Relaxed surfaces of Li2O (Fm-3m)

Miller indices refer to the conventional cell with roughly a = 4.6 Å. A slab's termination, or an adsorbate's site, needn't be the most stable one. Unless it was free, the lattice is the bulk crystal's, which may come from another functional.

A (111) slab (12 Li and 6 O atoms), relaxed in r2SCAN:
18
Lattice="3.2335 0 0 -1.6167 2.8003 0 0 0 28.5807" pbc="T T F"
Li 1.617 0.933 7.057
O 0 0 7.68
Li 0 1.867 8.345
Li 0 0 9.668
O 0 1.867 10.328
Li 1.617 0.933 10.989
Li 0 1.867 12.309
O 1.617 0.933 12.97
Li 0 0 13.63
Li 1.617 0.933 14.951
O 0 0 15.611
Li 0 1.867 16.272
Li 0 0 17.592
O 0 1.867 18.253
Li 1.617 0.933 18.913
Li 0 1.867 20.236
O 1.617 0.933 20.9
Li 0 0 21.523
